Relaxed structures from a DFT study of one Al atom on free-standing monolayer 1T-SnS2 with one S vacancy in the upper face

They can include metastable forms and reference structures, such as a clean host or a free molecule. Learned potentials proposed many of the starting structures, and made any amorphous part.

A slab (AlS31Sn16, net moment 1 μB), relaxed in r2SCAN+rVV10:
48
Lattice="14.6204 0 0 -7.3102 12.6617 0 0 0 17" pbc="T T F"
S 7.283 8.255 6.607
S 5.447 5.08 6.739
S -5.451 11.547 6.666
S 5.438 11.541 6.664
S -0.007 2.278 6.784
S 9.162 5.198 6.837
S 1.854 5.268 6.845
S -3.648 8.43 6.765
S 0.023 8.462 6.772
S 3.689 8.465 6.789
S -1.805 11.618 6.803
S 1.83 11.628 6.844
S 7.298 2.079 6.869
S -1.835 5.276 6.854
S 3.526 2.01 7.027
S 10.977 2.059 6.958
Sn 7.349 10.395 7.796
Sn 5.457 7.17 8.028
Sn 12.973 1.165 8.211
Sn 9.177 7.353 8.218
Sn -3.662 10.563 8.215
Sn 3.639 10.568 8.245
Sn 7.316 4.174 8.307
Sn -1.817 7.392 8.253
Sn 1.818 7.372 8.255
Sn -0.007 10.533 8.269
Sn 5.449 1.016 8.357
Sn 9.109 1.076 8.364
Sn 3.609 4.161 8.37
Sn 10.996 4.239 8.377
Sn 0.01 4.256 8.352
Sn 1.729 1 8.644
S 7.261 6.396 9.644
S 9.027 9.544 9.567
S 3.748 6.392 9.698
S 1.862 9.437 9.706
S -1.841 9.477 9.702
S 5.689 9.962 9.746
S 5.497 3.172 9.798
S 9.125 3.199 9.819
S -1.823 3.296 9.845
S 0.009 6.378 9.751
S 10.919 6.385 9.765
S -0.005 12.636 9.775
S 1.825 3.383 9.93
S -3.496 12.489 9.871
S 3.326 12.406 10.078
Al 5.567 12.223 10.393

A slab (AlS31Sn16, net moment 1 μB), relaxed in r2SCAN+rVV10:
48
Lattice="14.6204 0 0 -7.3102 12.6617 0 0 0 17" pbc="T T F"
S 3.875 2.233 6.334
S -5.477 11.596 6.348
S 0.009 2.194 6.417
S -3.668 8.414 6.542
S 7.434 2.122 6.613
S 9.175 5.242 6.632
S -1.866 5.282 6.589
S 1.807 5.269 6.593
S 5.548 5.329 6.579
S -0.033 8.449 6.597
S 3.633 8.431 6.644
S 7.3 8.413 6.585
S 5.338 11.544 6.558
S -1.865 11.631 6.581
S 1.805 11.62 6.67
S 11.113 2.023 6.825
Sn 1.973 1.163 7.391
Sn -3.715 10.519 7.949
Sn 7.225 10.54 7.947
Sn 5.567 1.091 7.967
Sn -0.063 4.219 8.009
Sn 3.715 4.29 7.963
Sn 7.357 4.232 8.079
Sn -1.841 7.391 8.051
Sn 1.808 7.395 8.079
Sn 5.472 7.406 8.099
Sn 9.133 7.383 8.058
Sn -0.015 10.549 8.091
Sn 3.637 10.552 8.128
Sn 9.198 1.037 8.181
Sn 10.996 4.187 8.152
Sn 12.945 0.92 8.383
S 3.371 0.103 9.299
S 1.81 3 9.362
S 5.447 3.149 9.457
S -0.002 6.32 9.504
S 3.655 6.28 9.534
S 7.306 6.334 9.541
S -3.67 6.37 9.532
S -5.457 9.535 9.484
S -1.903 9.538 9.49
S 7.217 0.024 9.553
S 9.119 3.173 9.608
S 1.795 9.476 9.564
S 5.455 9.466 9.582
S -1.758 3.341 9.657
S 3.537 12.563 9.711
Al 1.273 0.917 10.666

A slab (AlS31Sn16, net moment 1 μB), relaxed in r2SCAN+rVV10:
48
Lattice="14.6204 0 0 -7.3102 12.6617 0 0 0 17" pbc="T T F"
S 7.324 8.256 6.613
S 9.161 5.082 6.749
S -5.45 11.543 6.662
S 5.436 11.55 6.673
S -0.012 2.283 6.788
S 5.448 5.2 6.846
S 3.635 8.432 6.772
S -3.702 8.465 6.798
S -0.039 8.462 6.779
S -1.843 11.63 6.849
S 1.793 11.619 6.809
S 7.311 2.081 6.877
S -1.867 5.269 6.856
S 1.82 5.277 6.862
S 11.082 2.011 7.037
S 3.636 2.064 6.958
Sn 7.257 10.396 7.798
Sn 9.15 7.171 8.039
Sn 1.637 1.162 8.195
Sn 5.43 7.355 8.228
Sn -3.651 10.568 8.248
Sn 3.649 10.564 8.223
Sn 7.293 4.175 8.316
Sn -1.831 7.373 8.266
Sn 1.804 7.394 8.259
Sn -0.006 10.534 8.275
Sn 9.159 1.017 8.364
Sn 5.498 1.078 8.371
Sn 3.611 4.242 8.384
Sn 10.999 4.162 8.379
Sn -0.022 4.256 8.363
Sn 12.879 0.999 8.656
S 5.58 9.546 9.575
S 7.347 6.399 9.654
S 10.859 6.393 9.708
S -1.877 9.44 9.713
S 1.827 9.478 9.709
S -5.705 9.975 9.748
S 5.482 3.201 9.825
S 9.11 3.173 9.806
S 1.812 3.292 9.848
S -0.021 6.378 9.761
S 3.689 6.386 9.773
S -0.008 12.637 9.781
S -1.839 3.384 9.941
S 3.479 12.489 9.88
S -3.339 12.409 10.081
Al -5.581 12.24 10.387

A slab (AlS31Sn16, net moment 1 μB), relaxed in r2SCAN+rVV10:
48
Lattice="14.6204 0 0 -7.3102 12.6617 0 0 0 17" pbc="T T F"
S -5.491 11.411 6.705
S -0.158 2.392 6.8
S 7.267 8.185 6.875
S 3.743 2.157 7.011
S 5.417 11.526 6.98
S 5.429 5.2 7.122
S 9.145 5.173 7.111
S -1.896 5.297 7.146
S -3.683 8.435 7.07
S 3.59 8.414 7.106
S -0.047 8.458 7.129
S -1.867 11.619 7.137
S 1.783 11.607 7.14
S 7.32 2.075 7.168
S 1.792 5.265 7.183
S 11.047 2.024 7.326
Sn 1.615 1.021 7.687
Sn 7.218 10.311 8.063
Sn 5.409 7.324 8.533
Sn 9.115 7.324 8.479
Sn -3.7 10.546 8.508
Sn 5.465 1.056 8.612
Sn -0.074 4.224 8.592
Sn 3.616 4.204 8.627
Sn 7.301 4.187 8.593
Sn -1.865 7.385 8.591
Sn 1.784 7.385 8.616
Sn -0.019 10.535 8.612
Sn 3.631 10.546 8.557
Sn 9.153 1.024 8.677
Sn 10.951 4.193 8.66
Sn 12.889 1.005 8.912
S 8.934 9.665 9.803
S 5.564 9.509 9.884
S 7.285 6.353 9.985
S 10.863 6.397 10.044
S -1.917 9.497 10.03
S 5.45 3.156 10.061
S 9.094 3.171 10.116
S -0.042 6.34 10.062
S 3.66 6.333 10.073
S 1.813 9.479 10.059
S -0.045 12.645 10.076
S 1.812 3.293 10.238
S -1.845 3.377 10.192
S 3.528 12.509 10.172
S -3.564 12.565 10.197
Al 1.716 0.998 10.295

A slab (AlS31Sn16, net moment 1 μB), relaxed in r2SCAN+rVV10:
48
Lattice="14.6204 0 0 -7.3102 12.6617 0 0 0 17" pbc="T T F"
S 5.495 11.54 6.356
S 10.826 2.194 6.527
S 7.328 8.253 6.576
S 7.127 2.123 6.724
S 3.625 8.373 6.654
S 1.865 11.657 6.694
S 1.766 5.238 6.838
S 5.41 5.196 6.752
S -1.799 5.279 6.85
S 9.116 5.255 6.757
S -3.643 8.446 6.803
S -0.005 8.454 6.784
S -1.866 11.634 6.828
S -5.427 11.661 6.758
S -0.208 2.105 6.879
S 3.407 2.005 7.016
Al 12.531 0.935 7.285
Sn 7.342 10.385 7.82
Sn 9.028 1.139 8.021
Sn 3.731 10.529 8
Sn 5.459 7.329 8.126
Sn 7.257 4.216 8.208
Sn 10.955 4.21 8.231
Sn 9.155 7.347 8.212
Sn 1.819 7.4 8.227
Sn 5.372 1.041 8.333
Sn 3.584 4.189 8.328
Sn -1.828 7.404 8.293
Sn -3.676 10.56 8.292
Sn 0.006 10.567 8.251
Sn -0.024 4.227 8.364
Sn 1.566 0.971 8.593
S 11.555 0.181 9.261
S 5.539 9.553 9.477
S 9.117 3.091 9.631
S 7.28 6.334 9.643
S 9.033 9.494 9.615
S 1.966 9.59 9.617
S 7.404 0.054 9.663
S 10.921 6.328 9.727
S 0.029 6.42 9.748
S 3.681 6.405 9.686
S -1.832 9.505 9.74
S 5.491 3.165 9.751
S -1.808 3.335 9.947
S 1.769 3.301 9.907
S -3.625 12.58 9.865
Sn 13.644 1.028 10.644

A slab (AlS31Sn16, net moment 1 μB), relaxed in r2SCAN+rVV10:
48
Lattice="14.6204 0 0 -7.3102 12.6617 0 0 0 17" pbc="T T F"
S -0.017 2.499 6.694
S 7.308 8.06 6.837
S -5.609 11.534 6.768
S 5.635 11.569 6.805
S -3.651 8.415 7.085
S 3.652 8.42 7.098
S 0.002 8.484 7.141
Al 0.03 0.389 7.184
S 5.442 5.159 7.168
S 9.18 5.156 7.167
S -1.871 5.304 7.193
S 1.868 5.302 7.195
S -1.795 11.675 7.186
S 1.805 11.675 7.199
S 7.316 2.082 7.263
S 3.571 2.04 7.399
S 11.063 2.032 7.422
Sn 7.313 10.159 8.008
Sn 5.442 7.305 8.521
Sn 9.177 7.304 8.513
Sn -0.004 4.246 8.598
Sn -1.822 7.402 8.604
Sn 1.821 7.402 8.606
Sn -3.637 10.556 8.575
Sn 0.001 10.558 8.637
Sn 3.634 10.555 8.611
Sn 5.496 1.063 8.748
Sn 3.655 4.23 8.718
Sn 7.311 4.195 8.695
Sn 10.966 4.229 8.724
Sn 9.132 1.063 8.762
Sn 1.91 1.118 9.135
Sn 12.726 1.116 9.169
S 5.658 9.548 9.837
S 8.971 9.558 9.825
S 7.311 6.392 10.019
S 0 6.374 10.071
S 3.696 6.39 10.1
S 10.919 6.399 10.096
S -1.85 9.485 10.07
S 1.841 9.479 10.084
S 5.476 3.18 10.203
S 9.139 3.184 10.209
S -0.004 12.643 10.172
S -1.803 3.393 10.275
S 1.797 3.368 10.263
S -3.54 12.552 10.28
S 3.53 12.555 10.306

A slab (AlS31Sn16, net moment 1 μB), relaxed in r2SCAN+rVV10:
48
Lattice="14.6204 0 0 -7.3102 12.6617 0 0 0 17" pbc="T T F"
Sn -0.002 4.931 6.532
S -2.453 5.398 6.683
S 2.45 5.398 6.681
S -0.002 8.448 6.771
S 7.309 8.213 6.856
S -3.8 8.549 6.892
S 3.796 8.55 6.892
S -5.508 11.64 7.039
S 5.503 11.64 7.038
S -1.85 11.661 7.05
S 1.846 11.661 7.05
S 5.516 5.126 7.187
S 9.102 5.126 7.188
S 7.309 2.075 7.253
S 3.527 2.027 7.412
S 11.09 2.027 7.415
S -0.002 2.692 7.493
Sn 7.308 10.335 8.097
Sn -1.955 7.439 8.154
Sn 1.952 7.439 8.153
Sn -0.002 10.538 8.398
Sn 5.496 7.328 8.475
Sn 9.121 7.327 8.475
Sn -3.689 10.564 8.461
Sn 3.685 10.564 8.462
Sn 5.476 1.009 8.704
Sn 9.14 1.009 8.706
Sn 3.661 4.174 8.724
Sn 7.308 4.172 8.725
Sn 10.955 4.173 8.727
Sn 1.79 0.947 9.052
Sn 12.826 0.946 9.055
S -0.002 6.039 9.134
Al -0.001 3.79 9.501
S -1.789 9.348 9.79
S 1.785 9.348 9.79
S 5.587 9.526 9.841
S 9.03 9.526 9.841
S -3.609 6.437 9.898
S 3.605 6.438 9.897
S 7.308 6.386 10.031
S -0.003 12.54 10.053
S 5.483 3.146 10.195
S 9.132 3.146 10.197
S -3.471 12.395 10.195
S 3.465 12.394 10.197
S -1.962 3.425 10.468
S 1.959 3.426 10.467

A slab (AlS31Sn16, net moment 1 μB), relaxed in r2SCAN+rVV10:
48
Lattice="14.6204 0 0 -7.3102 12.6617 0 0 0 17" pbc="T T F"
Sn 0.006 4.492 6.153
S -2.093 5.384 7.411
S 2.107 5.401 7.385
S 7.309 8.216 7.392
S -3.709 8.499 7.529
S -0.008 8.479 7.48
S 3.697 8.494 7.538
S 9.155 5.14 7.646
S 5.486 5.153 7.631
S -5.537 11.637 7.58
S -1.846 11.634 7.62
S 1.835 11.636 7.636
S 5.498 11.607 7.591
S 7.323 2.055 7.712
S 3.55 2.041 7.779
S 11.121 2.004 7.869
S -0.009 2.656 7.905
Sn 7.292 10.302 8.67
Sn -1.834 7.389 8.91
Sn 1.825 7.388 8.908
Sn 5.461 7.313 8.995
Sn 9.154 7.313 8.991
Sn -0.005 10.544 9.046
Sn -3.687 10.552 9.039
Sn 3.625 4.186 9.132
Sn 7.314 4.171 9.138
Sn 3.672 10.545 9.056
Sn 5.468 1.024 9.174
Sn 9.16 1.018 9.206
Sn 11.005 4.169 9.174
Sn 1.75 1.055 9.326
Sn 12.9 0.992 9.479
Al -0.014 4.022 9.774
S 0.003 6.244 10.295
S 5.584 9.495 10.409
S 9.019 9.517 10.391
S 7.309 6.346 10.497
S -3.642 6.373 10.472
S 3.634 6.357 10.467
S -1.831 9.426 10.453
S 1.809 9.413 10.459
S 5.463 3.154 10.609
S 9.141 3.155 10.636
S -3.616 12.533 10.64
S -0.016 12.599 10.6
S 3.561 12.492 10.697
S -1.885 3.348 10.847
S 1.883 3.306 10.793

A slab (AlS31Sn16, net moment 1 μB), relaxed in r2SCAN+rVV10:
48
Lattice="14.6204 0 0 -7.3102 12.6617 0 0 0 17" pbc="T T F"
S 0.039 2.405 6.551
S 10.729 2.192 6.868
S -1.85 5.296 7.014
S 9.046 5.347 7.046
S 1.952 5.437 6.988
S -5.337 11.442 6.954
S 7.252 2.112 7.15
S 5.467 5.315 7.125
S -3.636 8.417 7.114
S 7.29 8.419 7.104
S 0.045 8.495 7.115
S -1.773 11.611 7.12
S 3.584 2.081 7.178
S 3.7 8.634 7.243
S 1.929 11.599 7.278
Al 12.811 1.704 7.504
S 5.518 12.127 7.828
Sn 0.124 4.258 8.266
Sn 10.88 4.258 8.39
Sn -1.811 7.386 8.546
Sn 7.528 10.475 8.482
Sn 1.688 0.988 8.609
Sn 5.412 1.055 8.619
Sn 9.088 1.074 8.64
Sn 3.649 4.237 8.569
Sn 7.257 4.237 8.57
Sn 1.83 7.414 8.579
Sn 5.479 7.431 8.632
Sn 9.169 7.37 8.587
Sn -3.609 10.56 8.557
Sn -0.029 10.561 8.645
Sn 3.549 10.558 8.931
S 12.852 2.784 9.571
S -0.032 6.228 9.924
S 9.172 3.219 9.986
S 1.753 3.392 9.972
S 10.981 6.224 9.997
S 7.331 6.345 10.05
S 7.25 0.045 10.087
S 5.466 3.199 10.062
S 3.665 6.378 10.05
S -5.384 9.429 10.082
S -1.851 9.467 10.055
S -3.628 12.586 10.082
S 1.71 9.403 10.185
S 5.516 9.601 10.152
Sn 13.152 0.268 10.414
S 3.294 12.588 10.449

A slab (AlS31Sn16, net moment 1 μB), relaxed in r2SCAN+rVV10:
48
Lattice="14.6204 0 0 -7.3102 12.6617 0 0 0 17" pbc="T T F"
S 7.298 8.259 6.634
S -0.036 2.295 6.675
S -5.457 11.529 6.704
S 5.496 11.648 6.686
S 10.934 2.114 6.83
S 5.433 5.201 6.834
S 9.14 5.223 6.833
S -3.645 8.439 6.826
S 0.007 8.475 6.83
S 3.66 8.481 6.803
S 7.264 2.094 6.886
S -1.842 5.284 6.876
S 1.841 5.297 6.855
S -1.819 11.624 6.852
S 1.828 11.635 6.856
S 3.531 2.044 7.007
Al 12.87 1.125 7.449
Sn 7.361 10.366 7.877
Sn 5.459 7.345 8.219
Sn 9.126 1.062 8.339
Sn 0.009 4.24 8.317
Sn 7.279 4.202 8.309
Sn 10.964 4.222 8.329
Sn 9.163 7.348 8.253
Sn -1.824 7.4 8.316
Sn 1.819 7.403 8.293
Sn -3.662 10.568 8.282
Sn -0.013 10.553 8.32
Sn 3.658 10.581 8.275
Sn 5.428 1.038 8.385
Sn 3.614 4.201 8.367
Sn 1.668 1.005 8.519
S 9.029 9.538 9.638
S 5.627 9.639 9.586
S 7.299 6.362 9.709
S 5.475 3.18 9.82
S 9.141 3.173 9.776
S 10.921 6.345 9.781
S 0.003 6.363 9.767
S 3.69 6.395 9.757
S -1.849 9.493 9.766
S 1.856 9.5 9.752
S 0.011 12.659 9.795
S -1.839 3.333 9.906
S 1.788 3.343 9.888
S -3.576 12.541 9.872
S 3.56 12.575 9.872
Sn 13.253 0.84 10.366

A slab (AlS31Sn16, net moment 1 μB), relaxed in r2SCAN+rVV10:
48
Lattice="14.6204 0 0 -7.3102 12.6617 0 0 0 17" pbc="T T F"
S -5.366 11.386 6.67
S -0.161 2.369 6.756
S 3.837 2.214 7.01
S -3.638 8.429 7.107
S 7.285 8.359 7.082
S 5.326 11.553 7.053
S 7.36 2.103 7.22
S 1.827 5.249 7.236
S 9.153 5.234 7.158
S -1.849 5.308 7.153
S 5.488 5.272 7.185
S 3.614 8.419 7.199
S -0.005 8.462 7.186
S -1.85 11.645 7.218
S 1.794 11.613 7.229
S 11.064 2.043 7.335
Sn 1.692 1.006 7.417
Sn 7.236 10.512 8.383
Sn -3.681 10.526 8.549
Sn -0.059 4.228 8.6
Sn 7.342 4.229 8.643
Sn -1.833 7.394 8.622
Sn 5.467 7.389 8.641
Sn 9.139 7.379 8.569
Sn 9.188 1.045 8.731
Sn 5.532 1.072 8.661
Sn 10.981 4.211 8.67
Sn 3.677 4.252 8.654
Sn 1.812 7.404 8.684
Sn 0.006 10.545 8.697
Sn 3.646 10.553 8.655
Sn 12.921 0.962 8.848
Al 1.951 1.146 9.938
S -5.48 9.553 9.985
S 5.465 3.165 10.101
S -0.013 6.333 10.094
S 3.676 6.322 10.134
S 7.32 6.348 10.08
S 10.923 6.372 10.074
S -1.882 9.507 10.082
S 1.832 9.493 10.149
S 5.494 9.493 10.071
S 7.292 0.022 10.157
S 9.128 3.19 10.153
S -1.795 3.343 10.174
S 3.59 12.578 10.219
S 1.803 3.308 10.33
S -3.567 12.577 10.314

A slab (AlS31Sn16, net moment 1 μB), relaxed in r2SCAN+rVV10:
48
Lattice="14.6204 0 0 -7.3102 12.6617 0 0 0 17" pbc="T T F"
S -0.148 2.374 6.743
S -5.364 11.393 6.665
S 3.837 2.214 7.016
S 5.322 11.541 7.022
S 9.157 5.236 7.146
S -1.846 5.308 7.14
S -3.635 8.431 7.095
S 7.288 8.36 7.068
S 7.363 2.106 7.205
S 1.833 5.247 7.231
S 5.492 5.272 7.175
S 3.614 8.414 7.183
S -0.004 8.461 7.173
S -1.85 11.648 7.208
S 1.791 11.612 7.209
S 11.065 2.045 7.316
Sn 1.689 1.006 7.424
Sn 7.232 10.516 8.365
Sn -3.677 10.525 8.539
Sn -0.057 4.228 8.589
Sn 7.348 4.232 8.632
Sn -1.831 7.394 8.609
Sn 5.47 7.391 8.626
Sn 9.142 7.382 8.558
Sn 3.646 10.552 8.631
Sn 9.191 1.045 8.711
Sn 5.54 1.074 8.652
Sn 10.985 4.21 8.657
Sn 3.685 4.258 8.652
Sn 1.814 7.404 8.673
Sn 0.009 10.545 8.681
Sn 12.917 0.956 8.824
Al 2 1.169 9.939
S -5.481 9.559 9.972
S 7.3 0.022 10.143
S 5.475 3.168 10.094
S 9.134 3.188 10.139
S -0.012 6.333 10.083
S 3.682 6.328 10.126
S 7.324 6.352 10.068
S 10.927 6.373 10.061
S -1.878 9.506 10.07
S 1.834 9.494 10.133
S 5.493 9.496 10.054
S -1.791 3.34 10.159
S 3.588 12.574 10.198
S 1.813 3.321 10.335
S -3.546 12.575 10.318
